Relaxed structures: P-3m1 BaMg2P2(10-11) on Pnma BeAl2O4(100)

2 cells of BaMg2P2(10-11) on 3 of BeAl2O4(100), with [1-210] along [001]; the film is strained by +1.5% and −3.2% in the plane and +0.4% along its normal. The learned potential PET-MAD placed the film on the substrate, for up to three pairs of terminations. DFT then relaxed up to 6 Å on each side of the interface, with the rest of the substrate held and the rest of the film rigid, and the same atoms of each slab alone.

The interface (48 Al, 14 Ba, 24 Be, 28 Mg, 96 O and 28 P atoms), relaxed in r2SCAN+rVV10:
238
Lattice="4.4146 0 0 0 16.3809 0 0 0 56" pbc="T T F"
O 3.308 0.085 7.573
O 3.307 2.645 7.574
Al 2.491 4.096 7.589
O 3.308 5.545 7.573
O 3.307 8.106 7.574
Al 2.491 9.556 7.589
O 3.308 11.005 7.573
O 3.307 13.566 7.574
Al 2.491 15.016 7.589
Be 2.554 1.365 8.144
Be 2.554 6.825 8.144
Be 2.554 12.286 8.144
O 1.054 1.364 8.41
O 1.054 6.824 8.41
O 1.054 12.285 8.41
O 1.066 4.095 8.511
O 1.066 9.555 8.511
O 1.066 15.015 8.511
Al 0.044 0.066 9.121
Al 0.044 2.663 9.12
Al 0.044 5.526 9.121
Al 0.044 8.123 9.12
Al 0.044 10.987 9.121
Al 0.044 13.583 9.12
O 3.315 1.364 9.779
O 3.315 6.825 9.779
O 3.315 12.285 9.779
O 3.457 4.095 9.929
O 3.457 9.555 9.929
O 3.457 15.015 9.929
Be 1.917 4.094 10.152
Be 1.917 9.554 10.152
Be 1.917 15.015 10.152
O 1.133 2.83 10.709
O 1.133 5.359 10.709
O 1.133 8.29 10.709
O 1.133 10.819 10.709
O 1.133 13.751 10.709
O 1.133 16.28 10.709
Al 2.197 1.364 11.258
Al 2.197 6.824 11.258
Al 2.197 12.284 11.258
Al 4.389 4.095 11.701
Al 4.389 9.555 11.701
Al 4.389 15.015 11.701
O 3.34 0.083 12.296
O 3.34 2.647 12.296
O 3.34 5.544 12.296
O 3.34 8.107 12.296
O 3.34 11.004 12.296
O 3.34 13.567 12.296
O 1.267 1.365 12.98
Be 4.123 1.365 12.957
O 1.267 6.825 12.98
Be 4.123 6.825 12.957
O 1.267 12.286 12.98
Be 4.123 12.286 12.957
O 1.067 4.095 13.199
O 1.067 9.556 13.199
O 1.067 15.016 13.199
Al 2.207 0 13.828
Al 2.207 2.73 13.828
Al 2.207 5.46 13.828
Al 2.207 8.191 13.828
Al 2.207 10.921 13.828
Al 2.207 13.651 13.828
O 3.348 1.365 14.457
O 3.348 6.825 14.457
O 3.348 12.286 14.457
Be 0.291 4.095 14.699
O 3.148 4.095 14.675
Be 0.291 9.556 14.699
O 3.148 9.556 14.675
Be 0.291 15.016 14.699
O 3.148 15.016 14.675
O 1.075 2.813 15.36
O 1.075 5.377 15.36
O 1.075 8.274 15.36
O 1.075 10.837 15.36
O 1.075 13.734 15.36
O 1.075 16.298 15.36
Al 0.022 1.365 15.961
Al 0.022 6.825 15.961
Al 0.022 12.286 15.961
Al 2.23 4.095 16.384
Al 2.23 9.556 16.384
Al 2.23 15.016 16.384
O 3.282 0.083 16.985
O 3.282 2.647 16.985
O 3.282 5.544 16.985
O 3.282 8.107 16.985
O 3.282 11.004 16.985
O 3.282 13.567 16.985
Be 2.499 1.365 17.646
Be 2.499 6.825 17.646
Be 2.499 12.286 17.646
O 0.941 1.365 17.669
O 0.941 6.825 17.669
O 0.941 12.286 17.669
O 1.141 4.095 17.887
O 1.141 9.556 17.887
O 1.141 15.016 17.887
Al 0 0 18.517
Al 0 2.73 18.517
Al 0 5.46 18.517
Al 0 8.191 18.517
Al 0 10.921 18.517
Al 0 13.651 18.517
O 3.274 1.365 19.146
O 3.274 6.825 19.146
O 3.274 12.286 19.146
Be 1.916 4.095 19.387
O 3.474 4.095 19.364
Be 1.916 9.556 19.387
O 3.474 9.556 19.364
Be 1.916 15.016 19.387
O 3.474 15.016 19.364
O 1.133 2.813 20.049
O 1.133 5.377 20.049
O 1.133 8.274 20.049
O 1.133 10.837 20.049
O 1.133 13.734 20.049
O 1.133 16.298 20.049
Al 2.17 12.277 20.631
Al 2.189 1.381 20.667
Al 2.194 6.817 20.666
Al 0.002 4.098 21.097
Al 4.383 9.541 21.055
Al 4.383 15.027 21.081
O 3.323 11.036 21.629
O 3.341 0.069 21.709
O 3.367 2.618 21.689
O 3.372 5.557 21.688
O 3.362 8.085 21.663
O 3.314 13.584 21.667
Be 4.155 6.822 22.321
Be 4.09 12.294 22.262
O 1.281 1.35 22.373
Be 4.135 1.357 22.36
O 1.298 6.832 22.379
O 1.224 12.298 22.354
O 1.077 9.558 22.507
O 1.131 4.106 22.554
O 1.019 14.99 22.656
Al 2.193 0.001 23.237
Al 2.247 8.22 23.216
Al 2.185 10.883 23.173
Al 2.17 13.659 23.177
Al 2.264 2.769 23.251
Al 2.263 5.436 23.252
O 3.232 12.3 23.809
O 3.337 1.335 23.913
O 3.341 6.848 23.916
Be 0.271 9.552 23.934
O 3.179 9.587 23.907
O 3.24 4.103 24.018
Be 0.359 4.1 24.071
O 3.101 14.982 24.07
Be 0.234 14.987 24.163
O 0.995 10.849 24.65
O 1.098 2.793 24.654
O 1.066 5.419 24.701
O 1.034 8.322 24.665
O 0.996 16.309 24.789
O 0.896 13.648 24.947
Al 0.23 6.861 25.195
Al 4.327 12.109 25.15
Al 0.176 1.46 25.283
Mg 2.163 15.105 25.821
Mg 1.265 9.557 26.249
Ba 2.283 4.195 26.771
P 3.378 10.779 27.18
P 4.406 2.088 27.492
P 0.631 7.084 27.538
Ba 1.005 12.893 27.995
P 3.144 15.025 28.01
Mg 2.972 8.191 28.384
Mg 0.9 0.044 28.561
Mg 0.596 2.701 29.929
Mg 3.096 10.939 30.001
P 2.849 3.89 30.727
Ba 0.688 6.168 30.784
P 0.847 12.078 30.856
P 2.937 8.608 30.996
Ba 3.018 14.507 31.07
P 0.784 0.407 31.179
Mg 2.959 1.588 31.931
Mg 0.751 9.779 31.931
Mg 2.959 4.317 33.362
Mg 0.752 12.508 33.362
P 0.752 5.511 34.147
P 2.96 13.702 34.147
Ba 2.959 7.857 34.338
Ba 0.751 16.047 34.338
P 2.958 2.016 34.534
P 0.751 10.207 34.534
Mg 0.751 3.211 35.319
Mg 2.959 11.402 35.319
Mg 0.752 5.94 36.751
Mg 2.959 14.13 36.751
P 2.96 7.134 37.535
P 0.752 15.325 37.535
Ba 2.959 1.289 37.726
Ba 0.751 9.48 37.726
P 0.751 3.639 37.922
P 2.958 11.83 37.922
Mg 2.959 4.834 38.707
Mg 0.751 13.024 38.707
Mg 2.959 7.563 40.139
Mg 0.752 15.753 40.139
P 2.96 0.566 40.923
P 0.752 8.757 40.923
Ba 0.751 2.912 41.114
Ba 2.959 11.103 41.114
P 2.958 5.262 41.31
P 0.751 13.453 41.31
Mg 0.751 6.457 42.096
Mg 2.959 14.647 42.096
Mg 2.959 0.995 43.527
Mg 0.752 9.186 43.527
P 0.752 2.19 44.261
P 2.959 10.38 44.261
Ba 2.959 4.554 44.471
Ba 0.751 12.745 44.471
P 0.751 6.894 44.747
P 2.958 15.084 44.747
Mg 2.959 8.098 45.495
Mg 0.752 16.288 45.495
Mg 0.755 2.711 46.801
Mg 2.962 10.901 46.801
P 2.962 3.864 47.605
P 0.755 12.055 47.605
Ba 0.755 6.139 48.005
Ba 2.962 14.33 48.005
P 0.754 0.358 48.095
P 2.962 8.549 48.095
Mg 2.961 1.544 48.472
Mg 0.753 9.734 48.472

The strained slab of P-3m1 BaMg2P2(10-11) alone (14 Ba, 28 Mg and 28 P atoms), relaxed in r2SCAN+rVV10:
70
Lattice="4.4146 0 0 0 16.3809 0 0 0 34.56" pbc="T T F"
Mg 2.948 1.02 6.536
Mg 0.741 9.21 6.536
P 0.742 2.208 6.917
P 2.95 10.399 6.917
Ba 2.95 4.614 7.001
Ba 0.742 12.804 7.001
P 0.741 6.891 7.408
P 2.948 15.081 7.408
Mg 2.949 8.044 8.21
Mg 0.741 16.234 8.21
Mg 0.741 2.653 9.517
Mg 2.948 10.844 9.517
P 2.947 3.858 10.264
P 0.74 12.049 10.264
Ba 0.74 6.195 10.536
Ba 2.947 14.386 10.536
P 0.739 0.371 10.748
P 2.946 8.562 10.748
Mg 2.948 1.563 11.484
Mg 0.74 9.754 11.484
Mg 2.948 4.292 12.915
Mg 0.741 12.482 12.915
P 0.741 5.486 13.7
P 2.949 13.677 13.7
Ba 2.948 7.832 13.89
Ba 0.74 16.022 13.89
P 2.947 1.991 14.086
P 0.74 10.182 14.086
Mg 0.74 3.186 14.872
Mg 2.948 11.377 14.872
Mg 0.741 5.915 16.303
Mg 2.948 14.105 16.303
P 2.949 7.109 17.088
P 0.741 15.299 17.088
Ba 2.948 1.264 17.278
Ba 0.74 9.455 17.278
P 0.74 3.614 17.474
P 2.947 11.804 17.474
Mg 2.948 4.809 18.26
Mg 0.74 12.999 18.26
Mg 2.948 7.538 19.691
Mg 0.741 15.728 19.691
P 2.949 0.541 20.476
P 0.741 8.732 20.476
Ba 0.74 2.887 20.666
Ba 2.948 11.078 20.666
P 2.947 5.237 20.863
P 0.74 13.427 20.863
Mg 0.74 6.432 21.648
Mg 2.948 14.622 21.648
Mg 2.948 0.97 23.079
Mg 0.741 9.161 23.079
P 0.741 2.165 23.814
P 2.948 10.355 23.814
Ba 2.947 4.529 24.024
Ba 0.74 12.719 24.024
P 0.74 6.869 24.3
P 2.947 15.059 24.3
Mg 2.948 8.073 25.048
Mg 0.741 16.263 25.048
Mg 0.744 2.686 26.353
Mg 2.951 10.876 26.353
P 2.951 3.839 27.158
P 0.743 12.029 27.158
P 0.743 0.333 27.648
Ba 0.743 6.114 27.558
P 2.95 8.524 27.648
Ba 2.951 14.305 27.558
Mg 2.95 1.519 28.024
Mg 0.742 9.709 28.024
